Relaxed structures from a DFT study of Al(CH3)3 adsorbed on Al/Ni-terminated NiAl(110) precovered with 0.6 iPr-amd per nm²

They can include metastable forms and reference structures, such as a clean host or a free molecule. Learned potentials proposed many of the starting structures, and made any amorphous part.

A slab (Al57C11H26N2Ni56), relaxed in rev-vdW-DF2 with the first 56 atoms held:
152
Lattice="14.112 0 0 -4.704 11.6418 0 0 0 27.5" pbc="T T F"
Ni 0 0 6
Ni 7.056 0 6
Al 4.704 0.832 6
Al 11.76 0.832 6
Ni 2.352 1.663 6
Ni 9.408 1.663 6
Al 0 2.495 6
Al 7.056 2.495 6
Ni 4.704 3.326 6
Ni 11.76 3.326 6
Al 2.352 4.158 6
Al 9.408 4.158 6
Ni 0 4.989 6
Ni 7.056 4.989 6
Al -2.352 5.821 6
Al 4.704 5.821 6
Ni 2.352 6.652 6
Ni 9.408 6.652 6
Al 0 7.484 6
Al 7.056 7.484 6
Ni -2.352 8.316 6
Ni 4.704 8.316 6
Al 2.352 9.147 6
Al 9.408 9.147 6
Ni 0 9.979 6
Ni 7.056 9.979 6
Al -2.352 10.81 6
Al 4.704 10.81 6
Ni 3.528 0 8.037
Ni 10.584 0 8.037
Al 1.176 0.832 8.037
Al 8.232 0.832 8.037
Ni 5.88 1.663 8.037
Ni 12.936 1.663 8.037
Al 3.528 2.495 8.037
Al 10.584 2.495 8.037
Ni 1.176 3.326 8.037
Ni 8.232 3.326 8.037
Al -1.176 4.158 8.037
Al 5.88 4.158 8.037
Ni 3.528 4.989 8.037
Ni 10.584 4.989 8.037
Al 1.176 5.821 8.037
Al 8.232 5.821 8.037
Ni -1.176 6.652 8.037
Ni 5.88 6.652 8.037
Al 3.528 7.484 8.037
Al 10.584 7.484 8.037
Ni 1.176 8.316 8.037
Ni 8.232 8.316 8.037
Al -1.176 9.147 8.037
Al 5.88 9.147 8.037
Ni -3.528 9.979 8.037
Ni 3.528 9.979 8.037
Al 1.176 10.81 8.037
Al 8.232 10.81 8.037
Ni 14.101 0.021 10.043
Al 4.689 0.819 10.043
Ni 9.426 1.648 10.038
Ni 2.341 1.663 10.031
Ni 11.772 3.316 10.032
Al 9.416 4.168 10.048
Ni 2.352 6.646 10.042
Ni -2.335 8.32 10.03
Ni 4.688 8.333 10.01
Al 9.43 9.159 10.036
Ni 0.002 9.973 10.048
Ni 2.352 11.622 10.019
Al 11.734 0.816 10.12
Al 0 2.5 10.071
Al 7.051 2.49 10.067
Ni 4.72 3.328 10.079
Al 2.351 4.154 10.071
Ni 0.001 4.986 10.051
Al -2.346 5.824 10.061
Al 4.697 5.818 10.054
Ni 9.39 6.655 10.077
Al 0.004 7.477 10.071
Al 7.054 7.476 10.071
Al 2.34 9.134 10.056
Ni 7.059 10.001 10.053
Al -2.351 10.814 10.057
Al 4.733 10.83 10.123
Ni 7.054 4.98 10.183
Ni 8.287 3.307 11.935
Ni 8.286 8.355 11.942
Ni 5.821 1.62 11.951
Ni 12.928 1.663 12.024
Ni 1.168 3.331 12.002
Ni 3.546 4.981 11.992
Ni 10.581 5.019 11.975
Ni -1.162 6.645 11.996
Ni 5.819 6.638 11.953
Ni 1.174 8.304 11.999
Ni 3.483 9.942 11.958
Ni -3.498 9.984 11.976
Ni -1.18 11.632 11.986
Al 8.195 0.835 12.103
Al 10.591 2.543 12.14
Al 5.891 9.101 12.09
Al 8.284 10.801 12.142
Al 1.181 0.836 12.192
Al 3.494 2.488 12.153
Al -1.183 4.158 12.198
Al 1.188 5.815 12.203
Al 3.521 7.474 12.209
Al 10.619 7.497 12.155
Al -1.167 9.14 12.204
Al 1.171 10.797 12.201
Al 5.898 4.148 12.413
Al 8.223 5.816 12.393
Ni 5.907 11.627 12.377
H 8.366 7.855 14.044
H 5.709 2.118 14.053
Al 11.971 1.021 14.274
N 6.431 4.009 14.313
N 7.705 5.937 14.286
H 4.906 10.339 14.348
C 5.404 11.319 14.387
H 9.361 0.394 14.754
C 5.957 2.751 14.942
H 10.302 3.018 14.919
C 8.126 7.208 14.928
C 7.126 4.939 14.975
H 6.113 8.006 14.972
H 8.972 10.706 14.956
H 3.902 3.455 15.069
H 10.193 6.571 15.149
H 7.985 2.022 15.203
H 6.139 11.166 15.211
C 13.355 0.045 15.342
C 11.191 2.523 15.344
H 0.148 0.673 15.396
H 11.953 3.307 15.49
C 6.996 7.962 15.63
H 6.711 0.87 15.669
C 7.005 1.931 15.695
C 4.633 2.915 15.691
C 9.435 7.133 15.717
H 7.326 8.992 15.836
H 4.218 1.922 15.925
H 9.817 8.152 15.882
H 10.917 2.13 16.34
H 8.287 11.544 16.376
C 7.33 4.83 16.465
H 4.74 3.467 16.637
H 6.681 7.521 16.586
H 7.119 2.216 16.75
H 8.263 4.275 16.654
H 9.326 6.652 16.699
H 7.439 5.811 16.928
H 6.509 4.306 16.958

A slab (Al57C11H26N2Ni56), relaxed in rev-vdW-DF2 with the first 56 atoms held:
152
Lattice="14.112 0 0 -4.704 11.6418 0 0 0 27.5" pbc="T T F"
Ni 0 0 6
Ni 7.056 0 6
Al 4.704 0.832 6
Al 11.76 0.832 6
Ni 2.352 1.663 6
Ni 9.408 1.663 6
Al 0 2.495 6
Al 7.056 2.495 6
Ni 4.704 3.326 6
Ni 11.76 3.326 6
Al 2.352 4.158 6
Al 9.408 4.158 6
Ni 0 4.989 6
Ni 7.056 4.989 6
Al -2.352 5.821 6
Al 4.704 5.821 6
Ni 2.352 6.652 6
Ni 9.408 6.652 6
Al 0 7.484 6
Al 7.056 7.484 6
Ni -2.352 8.316 6
Ni 4.704 8.316 6
Al 2.352 9.147 6
Al 9.408 9.147 6
Ni 0 9.979 6
Ni 7.056 9.979 6
Al -2.352 10.81 6
Al 4.704 10.81 6
Ni 3.528 0 8.037
Ni 10.584 0 8.037
Al 1.176 0.832 8.037
Al 8.232 0.832 8.037
Ni 5.88 1.663 8.037
Ni 12.936 1.663 8.037
Al 3.528 2.495 8.037
Al 10.584 2.495 8.037
Ni 1.176 3.326 8.037
Ni 8.232 3.326 8.037
Al -1.176 4.158 8.037
Al 5.88 4.158 8.037
Ni 3.528 4.989 8.037
Ni 10.584 4.989 8.037
Al 1.176 5.821 8.037
Al 8.232 5.821 8.037
Ni -1.176 6.652 8.037
Ni 5.88 6.652 8.037
Al 3.528 7.484 8.037
Al 10.584 7.484 8.037
Ni 1.176 8.316 8.037
Ni 8.232 8.316 8.037
Al -1.176 9.147 8.037
Al 5.88 9.147 8.037
Ni -3.528 9.979 8.037
Ni 3.528 9.979 8.037
Al 1.176 10.81 8.037
Al 8.232 10.81 8.037
Ni 14.103 0.018 10.043
Al 4.688 0.82 10.044
Ni 9.42 1.648 10.011
Ni 2.345 1.664 10.033
Al 9.415 4.155 10.038
Ni 2.354 6.648 10.031
Ni -2.341 8.325 10.021
Ni 4.694 8.319 10.018
Al 9.424 9.16 10.04
Ni -0.002 9.973 10.047
Ni 7.061 9.987 10.028
Ni 2.34 11.63 10.028
Al 11.76 0.835 10.071
Al 0.006 2.5 10.055
Al 7.057 2.491 10.082
Ni 4.726 3.326 10.083
Ni 11.793 3.339 10.079
Al 2.354 4.158 10.066
Ni -0.024 4.973 10.105
Al -2.353 5.828 10.069
Al 4.7 5.814 10.055
Ni 9.384 6.65 10.07
Al 0.01 7.481 10.054
Al 7.054 7.483 10.085
Al 2.349 9.142 10.074
Al -2.353 10.81 10.066
Al 4.697 10.803 10.059
Ni 7.057 4.985 10.19
Ni 8.305 3.315 11.943
Ni 5.831 1.607 11.953
Ni 12.987 1.687 12.01
Ni 1.161 3.321 11.982
Ni 3.552 4.977 11.992
Ni 10.559 4.984 11.958
Ni -1.147 6.662 11.963
Ni 5.816 6.652 11.954
Ni 1.167 8.306 11.996
Ni 8.289 8.375 11.952
Ni -3.524 9.976 11.986
Ni 3.526 9.972 11.99
Ni -1.18 11.632 11.991
Ni 5.863 11.62 11.974
Al 8.231 0.823 12.145
Al 10.622 7.48 12.146
Al 5.882 9.144 12.147
Al 1.18 0.815 12.183
Al 3.502 2.488 12.154
Al 10.6 2.476 12.154
Al 1.211 5.819 12.172
Al 3.517 7.482 12.201
Al -1.181 9.142 12.202
Al 1.176 10.789 12.193
Al 8.235 10.838 12.178
Al 5.903 4.151 12.406
Al 8.226 5.83 12.381
Al -1.205 4.176 12.493
H 5.836 2.072 14.012
H 8.34 7.877 14.026
N 6.497 3.985 14.289
N 7.707 5.952 14.273
Al -0.862 2.218 14.417
H -0.896 5.431 14.506
C -1.298 4.413 14.657
C 6.079 2.702 14.909
H 11.752 4.51 14.928
C 8.107 7.23 14.913
C 7.157 4.935 14.958
H 6.064 7.955 14.996
H 8.127 1.982 15.089
H 10.705 2.008 15.061
H 1.623 2.69 15.086
H 4.017 3.361 15.091
H 10.187 6.631 15.13
H 1.294 0.954 15.235
H 11.55 0.477 15.337
C 11.654 1.572 15.419
C 0.857 1.957 15.386
H 6.879 0.846 15.648
C 7.17 1.908 15.629
H -0.741 4.072 15.554
C 6.972 7.975 15.618
C 4.763 2.803 15.679
C 9.417 7.173 15.702
H 7.267 9.027 15.758
H 4.363 1.794 15.864
H 9.782 8.198 15.871
H 11.76 1.828 16.489
H 0.683 2.071 16.472
C 7.353 4.835 16.45
H 6.715 7.573 16.608
H 7.332 2.222 16.669
H 4.866 3.307 16.652
H 8.316 4.338 16.651
H 9.315 6.686 16.681
H 6.561 4.26 16.932
H 7.394 5.821 16.913

A slab (Al57C11H26N2Ni56), relaxed in rev-vdW-DF2 with the first 56 atoms held:
152
Lattice="14.112 0 0 -4.704 11.6418 0 0 0 27.5" pbc="T T F"
Ni 0 0 6
Ni 7.056 0 6
Al 4.704 0.832 6
Al 11.76 0.832 6
Ni 2.352 1.663 6
Ni 9.408 1.663 6
Al 0 2.495 6
Al 7.056 2.495 6
Ni 4.704 3.326 6
Ni 11.76 3.326 6
Al 2.352 4.158 6
Al 9.408 4.158 6
Ni 0 4.989 6
Ni 7.056 4.989 6
Al -2.352 5.821 6
Al 4.704 5.821 6
Ni 2.352 6.652 6
Ni 9.408 6.652 6
Al 0 7.484 6
Al 7.056 7.484 6
Ni -2.352 8.316 6
Ni 4.704 8.316 6
Al 2.352 9.147 6
Al 9.408 9.147 6
Ni 0 9.979 6
Ni 7.056 9.979 6
Al -2.352 10.81 6
Al 4.704 10.81 6
Ni 3.528 0 8.037
Ni 10.584 0 8.037
Al 1.176 0.832 8.037
Al 8.232 0.832 8.037
Ni 5.88 1.663 8.037
Ni 12.936 1.663 8.037
Al 3.528 2.495 8.037
Al 10.584 2.495 8.037
Ni 1.176 3.326 8.037
Ni 8.232 3.326 8.037
Al -1.176 4.158 8.037
Al 5.88 4.158 8.037
Ni 3.528 4.989 8.037
Ni 10.584 4.989 8.037
Al 1.176 5.821 8.037
Al 8.232 5.821 8.037
Ni -1.176 6.652 8.037
Ni 5.88 6.652 8.037
Al 3.528 7.484 8.037
Al 10.584 7.484 8.037
Ni 1.176 8.316 8.037
Ni 8.232 8.316 8.037
Al -1.176 9.147 8.037
Al 5.88 9.147 8.037
Ni -3.528 9.979 8.037
Ni 3.528 9.979 8.037
Al 1.176 10.81 8.037
Al 8.232 10.81 8.037
Ni 0 0.006 10.046
Al 4.687 0.821 10.044
Ni 2.34 1.663 10.029
Ni 9.44 1.665 10.049
Ni 0.003 4.988 10.04
Ni 2.35 6.649 10.041
Ni -2.339 8.322 10.032
Ni 4.689 8.326 10.019
Al 9.423 9.155 10.044
Ni -0.001 9.972 10.045
Ni 7.055 10 10.025
Ni 2.346 11.628 10.022
Al 11.768 0.839 10.053
Al -0.009 2.499 10.072
Al 7.051 2.485 10.059
Ni 4.722 3.332 10.083
Ni 11.738 3.315 10.083
Al 2.351 4.155 10.07
Al 9.408 4.166 10.058
Al -2.342 5.827 10.051
Al 4.697 5.821 10.059
Ni 9.389 6.654 10.069
Al 0.004 7.481 10.07
Al 7.053 7.489 10.068
Al 2.345 9.141 10.07
Al -2.35 10.812 10.065
Al 4.705 10.817 10.08
Ni 7.05 4.987 10.17
Ni 5.835 1.624 11.945
Ni 8.262 3.305 11.924
Ni 5.835 6.68 11.945
Ni 8.273 8.341 11.947
Ni 10.658 0.051 12.015
Ni 12.91 1.646 11.997
Ni 1.161 3.322 11.994
Ni 3.542 4.988 11.988
Ni 10.585 5.007 11.955
Ni -1.165 6.652 11.991
Ni 1.17 8.306 11.999
Ni -3.521 9.984 11.987
Ni 3.51 9.965 11.983
Ni -1.176 11.634 11.989
Al 8.233 0.818 12.125
Al 3.494 2.49 12.146
Al 10.616 7.489 12.141
Al 5.884 9.167 12.143
Al 1.181 0.833 12.187
Al -1.171 4.168 12.168
Al 1.184 5.814 12.201
Al 3.521 7.484 12.206
Al -1.174 9.146 12.202
Al 1.176 10.799 12.194
Al 8.245 10.793 12.171
Al 5.896 4.167 12.395
Al 8.221 5.811 12.391
Al 10.558 2.538 12.493
H 5.539 2.206 14.063
H 8.547 7.777 14.061
N 6.39 4.045 14.296
N 7.759 5.911 14.311
Al 11.248 0.701 14.399
H 9.704 3.418 14.567
C 10.597 2.787 14.714
C 5.841 2.826 14.944
H 11.458 3.446 14.898
C 8.297 7.141 14.948
H -0.449 1.574 15.014
H 7.768 1.842 15.018
C 7.037 5.004 14.978
H 10.329 6.362 15.017
H 4.16 11.38 15.021
H 3.853 3.682 15.155
H 6.32 7.997 15.232
H 5.419 10.175 15.289
H 8.858 11.465 15.27
C 12.995 0.767 15.354
C 5.193 11.249 15.378
C 6.874 1.947 15.65
H 10.372 2.262 15.665
C 4.547 3.049 15.729
C 9.63 6.917 15.664
C 7.301 7.996 15.732
H 6.447 0.943 15.797
H 7.668 9.034 15.75
H 4.056 2.078 15.903
H 10.086 7.892 15.901
H 12.787 0.927 16.429
C 6.893 5.095 16.477
H 5.227 11.508 16.453
H 7.194 2.313 16.636
H 9.527 6.357 16.604
H 4.71 3.522 16.708
H 5.998 5.692 16.716
H 7.165 7.68 16.774
H 6.757 4.112 16.927
H 7.758 5.57 16.944

A slab (Al57C11H26N2Ni56), relaxed in rev-vdW-DF2 with the first 56 atoms held:
152
Lattice="14.112 0 0 -4.704 11.6418 0 0 0 27.5" pbc="T T F"
Ni 0 0 6
Ni 7.056 0 6
Al 4.704 0.832 6
Al 11.76 0.832 6
Ni 2.352 1.663 6
Ni 9.408 1.663 6
Al 0 2.495 6
Al 7.056 2.495 6
Ni 4.704 3.326 6
Ni 11.76 3.326 6
Al 2.352 4.158 6
Al 9.408 4.158 6
Ni 0 4.989 6
Ni 7.056 4.989 6
Al -2.352 5.821 6
Al 4.704 5.821 6
Ni 2.352 6.652 6
Ni 9.408 6.652 6
Al 0 7.484 6
Al 7.056 7.484 6
Ni -2.352 8.316 6
Ni 4.704 8.316 6
Al 2.352 9.147 6
Al 9.408 9.147 6
Ni 0 9.979 6
Ni 7.056 9.979 6
Al -2.352 10.81 6
Al 4.704 10.81 6
Ni 3.528 0 8.037
Ni 10.584 0 8.037
Al 1.176 0.832 8.037
Al 8.232 0.832 8.037
Ni 5.88 1.663 8.037
Ni 12.936 1.663 8.037
Al 3.528 2.495 8.037
Al 10.584 2.495 8.037
Ni 1.176 3.326 8.037
Ni 8.232 3.326 8.037
Al -1.176 4.158 8.037
Al 5.88 4.158 8.037
Ni 3.528 4.989 8.037
Ni 10.584 4.989 8.037
Al 1.176 5.821 8.037
Al 8.232 5.821 8.037
Ni -1.176 6.652 8.037
Ni 5.88 6.652 8.037
Al 3.528 7.484 8.037
Al 10.584 7.484 8.037
Ni 1.176 8.316 8.037
Ni 8.232 8.316 8.037
Al -1.176 9.147 8.037
Al 5.88 9.147 8.037
Ni -3.528 9.979 8.037
Ni 3.528 9.979 8.037
Al 1.176 10.81 8.037
Al 8.232 10.81 8.037
Ni 2.336 1.669 10.019
Ni 9.416 1.659 10.024
Al 7.064 2.509 10.026
Ni 4.708 3.339 10.018
Ni 11.767 3.323 10.033
Ni -0.008 4.981 10.028
Al 11.747 5.82 10.027
Ni 2.363 6.642 10.017
Al 7.055 7.493 10.05
Ni 4.709 8.316 10.034
Ni 9.407 11.636 10.035
Al 4.699 0.835 10.082
Al 11.764 0.832 10.065
Al -0.003 2.489 10.074
Al 2.349 4.156 10.064
Al 9.413 4.151 10.065
Ni 7.08 5.02 10.089
Al 4.715 5.828 10.086
Ni 9.374 6.633 10.08
Al 0.002 7.486 10.08
Ni -2.334 8.321 10.072
Al 9.403 9.136 10.081
Al 2.356 9.15 10.05
Ni 7.058 9.976 10.051
Al -2.359 10.806 10.055
Al 4.701 10.818 10.068
Ni 2.328 11.639 10.085
Ni -0.002 9.982 10.188
Ni 5.934 1.724 11.945
Ni -1.225 6.601 11.946
Ni 1.238 8.31 11.949
Ni 3.46 0.009 11.953
Ni 10.602 0.012 11.99
Ni 12.927 1.657 11.998
Ni 1.171 3.322 11.991
Ni 8.223 3.318 11.958
Ni 3.513 4.989 11.983
Ni 10.606 4.989 11.956
Ni 5.947 6.724 12.023
Ni 8.165 8.28 12.017
Ni -3.515 9.983 11.989
Ni 3.496 9.989 11.985
Al 3.529 2.503 12.143
Al 1.173 5.818 12.148
Al 10.562 7.497 12.13
Al 1.16 0.835 12.205
Al 8.265 0.839 12.155
Al 10.579 2.502 12.194
Al -1.175 4.139 12.192
Al 5.866 4.186 12.15
Al 3.543 7.483 12.181
Al 5.838 9.187 12.166
Al 8.243 10.807 12.178
Al -1.166 9.145 12.405
Al 1.153 10.824 12.388
Al 8.27 5.769 12.479
H 5.978 1.233 14.024
H -1.23 7.071 14.025
N -0.597 8.993 14.295
N 0.617 10.959 14.276
Al 6.971 7.233 14.367
H 9.493 5.421 14.543
C 8.412 5.587 14.682
C 5.73 0.595 14.913
H 7.937 4.612 14.87
C -1.006 7.71 14.92
H 3.689 1.334 14.987
H 5.07 5.51 15.028
H -3.097 8.291 15.048
H 8.743 9.133 14.952
C 0.056 9.95 14.964
H 1.049 7.024 15.132
H 3.093 11.602 15.159
H 4.559 7.178 15.336
C 7.761 8.799 15.319
H 7.083 9.669 15.27
C 5.422 6.491 15.381
C 4.601 1.361 15.605
H 8.367 6.16 15.631
C 7.031 0.526 15.714
H 4.901 2.415 15.721
H -0.188 5.87 15.679
C 0.086 6.937 15.66
C -2.334 7.799 15.673
H 7.413 1.547 15.873
H -2.688 6.784 15.913
H 5.72 6.398 16.442
H 7.868 8.529 16.387
C 0.228 9.868 16.46
H 4.345 0.984 16.605
H -2.265 8.362 16.615
H 6.909 0.056 16.699
H 0.228 7.257 16.701
H 1.195 9.391 16.684
H -0.563 9.285 16.934
H 0.242 10.86 16.913

A slab (Al57C11H26N2Ni56), relaxed in rev-vdW-DF2 with the first 56 atoms held:
152
Lattice="14.112 0 0 -4.704 11.6418 0 0 0 27.5" pbc="T T F"
Ni 0 0 6
Ni 7.056 0 6
Al 4.704 0.832 6
Al 11.76 0.832 6
Ni 2.352 1.663 6
Ni 9.408 1.663 6
Al 0 2.495 6
Al 7.056 2.495 6
Ni 4.704 3.326 6
Ni 11.76 3.326 6
Al 2.352 4.158 6
Al 9.408 4.158 6
Ni 0 4.989 6
Ni 7.056 4.989 6
Al -2.352 5.821 6
Al 4.704 5.821 6
Ni 2.352 6.652 6
Ni 9.408 6.652 6
Al 0 7.484 6
Al 7.056 7.484 6
Ni -2.352 8.316 6
Ni 4.704 8.316 6
Al 2.352 9.147 6
Al 9.408 9.147 6
Ni 0 9.979 6
Ni 7.056 9.979 6
Al -2.352 10.81 6
Al 4.704 10.81 6
Ni 3.528 0 8.037
Ni 10.584 0 8.037
Al 1.176 0.832 8.037
Al 8.232 0.832 8.037
Ni 5.88 1.663 8.037
Ni 12.936 1.663 8.037
Al 3.528 2.495 8.037
Al 10.584 2.495 8.037
Ni 1.176 3.326 8.037
Ni 8.232 3.326 8.037
Al -1.176 4.158 8.037
Al 5.88 4.158 8.037
Ni 3.528 4.989 8.037
Ni 10.584 4.989 8.037
Al 1.176 5.821 8.037
Al 8.232 5.821 8.037
Ni -1.176 6.652 8.037
Ni 5.88 6.652 8.037
Al 3.528 7.484 8.037
Al 10.584 7.484 8.037
Ni 1.176 8.316 8.037
Ni 8.232 8.316 8.037
Al -1.176 9.147 8.037
Al 5.88 9.147 8.037
Ni -3.528 9.979 8.037
Ni 3.528 9.979 8.037
Al 1.176 10.81 8.037
Al 8.232 10.81 8.037
Ni 7.056 0 10.048
Ni 9.402 1.658 10.037
Ni 4.715 3.327 10.032
Ni 11.748 3.334 10.012
Al 2.371 4.17 10.044
Ni 0.01 5 10.026
Ni 7.054 4.981 10.044
Ni 9.398 6.643 10.026
Ni 2.353 6.66 10.044
Al 7.037 7.471 10.044
Ni -2.338 8.31 10.016
Ni 4.693 8.314 10.032
Ni 0.005 9.983 10.039
Al 4.705 0.835 10.071
Al 11.753 0.825 10.054
Ni 2.333 1.662 10.08
Al -0.001 2.496 10.079
Al 7.057 2.491 10.071
Al 9.403 4.154 10.075
Al -2.352 5.822 10.067
Al 4.704 5.821 10.068
Al 0.004 7.489 10.075
Al 9.41 9.148 10.083
Al 2.35 9.15 10.071
Ni 7.076 9.978 10.081
Al -2.343 10.816 10.056
Al 4.703 10.805 10.07
Ni 0.001 0.001 10.185
Ni 12.873 1.673 11.946
Ni 3.515 0.005 11.992
Ni 5.893 1.661 11.998
Ni 8.226 3.317 12
Ni 1.226 3.378 11.951
Ni 3.531 4.997 11.992
Ni 10.582 4.989 11.991
Ni 5.877 6.645 11.992
Ni -1.174 6.654 11.99
Ni 1.182 8.324 12.001
Ni 8.18 8.261 11.951
Ni -3.459 9.976 11.952
Ni 3.516 9.981 11.996
Ni 5.892 11.637 11.987
Al -1.175 4.163 12.139
Al 10.584 7.48 12.139
Al 8.24 0.826 12.201
Al 3.559 2.5 12.155
Al 10.573 2.498 12.184
Al 5.878 4.156 12.204
Al 1.176 5.839 12.192
Al 8.23 5.801 12.192
Al 3.53 7.486 12.203
Al -1.162 9.145 12.202
Al 5.848 9.143 12.159
Al 1.168 10.816 12.203
Al 1.163 0.837 12.399
Al 8.246 10.806 12.388
H 1.24 2.912 14.017
H 8.16 8.747 14.012
N 0.6 0.992 14.291
N 8.797 10.669 14.274
C 1.007 2.276 14.912
C 8.415 9.379 14.904
C 14.069 0.03 14.963
H -1.028 2.999 15.029
H 10.709 4.83 14.961
H 10.48 8.706 14.966
H 10.945 1.131 15.115
H 3.082 1.66 15.099
H 6.338 9.968 15.187
H 9.291 1.577 15.508
C -0.101 3.049 15.628
H 9.302 7.555 15.636
C 9.564 8.621 15.571
C 2.324 2.202 15.686
H 0.188 4.109 15.702
C 7.127 9.42 15.726
H 2.698 3.222 15.868
H 6.773 8.39 15.893
C 10.288 1.424 15.955
C 10.541 4.82 16.052
H 9.474 5.07 16.194
C 13.924 0.091 16.463
H 11.132 5.637 16.495
H 10.221 0.557 16.632
H -0.297 2.688 16.647
H 9.796 8.958 16.591
H 12.93 0.494 16.715
H 2.231 1.699 16.66
H 7.257 9.894 16.709
Al 10.91 3.064 16.849
H 0.573 0.72 16.928
H 9.284 10.737 16.905
C 11.751 2.947 18.627
H 12.238 1.978 18.822
H 12.492 3.742 18.8
H 10.979 3.067 19.408

A slab (Al57C11H26N2Ni56), relaxed in rev-vdW-DF2 with the first 56 atoms held:
152
Lattice="14.112 0 0 -4.704 11.6418 0 0 0 30" pbc="T T F"
Ni 0 0 6
Ni 7.056 0 6
Al 4.704 0.832 6
Al 11.76 0.832 6
Ni 2.352 1.663 6
Ni 9.408 1.663 6
Al 0 2.495 6
Al 7.056 2.495 6
Ni 4.704 3.326 6
Ni 11.76 3.326 6
Al 2.352 4.158 6
Al 9.408 4.158 6
Ni 0 4.989 6
Ni 7.056 4.989 6
Al -2.352 5.821 6
Al 4.704 5.821 6
Ni 2.352 6.652 6
Ni 9.408 6.652 6
Al 0 7.484 6
Al 7.056 7.484 6
Ni -2.352 8.316 6
Ni 4.704 8.316 6
Al 2.352 9.147 6
Al 9.408 9.147 6
Ni 0 9.979 6
Ni 7.056 9.979 6
Al -2.352 10.81 6
Al 4.704 10.81 6
Ni 3.528 0 8.037
Ni 10.584 0 8.037
Al 1.176 0.832 8.037
Al 8.232 0.832 8.037
Ni 5.88 1.663 8.037
Ni 12.936 1.663 8.037
Al 3.528 2.495 8.037
Al 10.584 2.495 8.037
Ni 1.176 3.326 8.037
Ni 8.232 3.326 8.037
Al -1.176 4.158 8.037
Al 5.88 4.158 8.037
Ni 3.528 4.989 8.037
Ni 10.584 4.989 8.037
Al 1.176 5.821 8.037
Al 8.232 5.821 8.037
Ni -1.176 6.652 8.037
Ni 5.88 6.652 8.037
Al 3.528 7.484 8.037
Al 10.584 7.484 8.037
Ni 1.176 8.316 8.037
Ni 8.232 8.316 8.037
Al -1.176 9.147 8.037
Al 5.88 9.147 8.037
Ni -3.528 9.979 8.037
Ni 3.528 9.979 8.037
Al 1.176 10.81 8.037
Al 8.232 10.81 8.037
Ni 7.06 0.004 10.039
Ni 9.408 1.663 10.049
Ni 11.756 3.323 10.039
Ni -0.013 4.996 10.016
Ni 7.068 4.991 10.031
Al 4.722 5.833 10.044
Ni 9.407 6.646 10.045
Ni 2.361 6.662 10.026
Ni -2.362 8.306 10.027
Ni 4.706 8.323 10.044
Al 9.39 9.136 10.045
Ni 0.013 9.971 10.018
Ni 7.046 9.978 10.033
Ni 0.019 0.001 10.081
Al 4.711 0.836 10.057
Al 11.759 0.828 10.071
Al -0.008 2.488 10.056
Al 7.057 2.498 10.071
Ni 4.683 3.324 10.082
Al 2.351 4.158 10.08
Al 9.41 4.155 10.071
Al 11.756 5.817 10.075
Al 0 7.484 10.067
Al 7.056 7.484 10.068
Al 2.356 9.151 10.075
Al -2.35 10.81 10.082
Al 4.703 10.814 10.071
Ni 2.351 1.662 10.187
Ni 1.113 3.334 11.947
Ni 10.572 0.002 11.997
Ni 5.866 1.667 11.991
Ni 12.948 1.658 11.991
Ni 8.246 3.324 11.995
Ni 3.579 5.04 11.951
Ni 10.579 4.982 12
Ni -1.178 6.652 11.991
Ni 5.883 6.66 11.991
Ni 1.177 8.316 11.99
Ni 8.23 8.308 11.992
Ni -3.576 9.928 11.954
Ni 3.534 9.987 12
Ni -1.113 11.634 11.953
Al 1.176 5.826 12.143
Al -1.178 9.142 12.147
Al 8.224 0.837 12.201
Al 10.594 2.489 12.202
Al -1.187 4.159 12.202
Al 5.913 4.162 12.152
Al 8.23 5.818 12.202
Al 3.529 7.502 12.191
Al 10.583 7.467 12.193
Al 5.883 9.149 12.202
Al 1.188 10.808 12.2
Al 8.203 10.805 12.157
Al 1.19 0.822 12.401
Al 3.514 2.494 12.401
H 3.622 4.575 14.006
H -3.648 10.436 14.078
N 1.713 0.715 14.296
N 2.951 2.667 14.291
C 3.388 3.946 14.906
C 2.284 1.728 14.97
H -1.359 10.331 14.997
C -3.392 11.087 14.953
H 5.457 3.288 15.055
H 1.346 4.668 15.131
H 13.349 0.057 15.21
C 2.317 4.749 15.645
H 2.609 5.811 15.642
C -2.25 10.34 15.645
C 4.716 3.836 15.657
H 5.111 4.846 15.85
H -2.557 9.296 15.818
C 9.427 11.161 15.77
H 9.062 10.139 15.962
C 2.111 1.838 16.464
H 4.624 3.321 16.625
H -1.956 10.761 16.617
H 0.146 0.026 16.738
H 1.167 2.367 16.674
H 2.186 4.448 16.693
H 2.045 0.857 16.935
H 2.926 2.388 16.937
H -3.27 8.565 18.557
H 7.5 11.186 19.277
H 2.687 0.041 19.444
H 1.362 1.226 19.59
C 10.462 8.636 19.591
H 9.679 7.872 19.704
C 1.763 0.281 19.991
Al 9.85 10.464 19.96
H -2.806 8.351 20.241
C 7.953 10.881 20.237
H 7.369 10.023 20.6
H 12.5 0.08 20.931
H 2.063 0.495 21.032
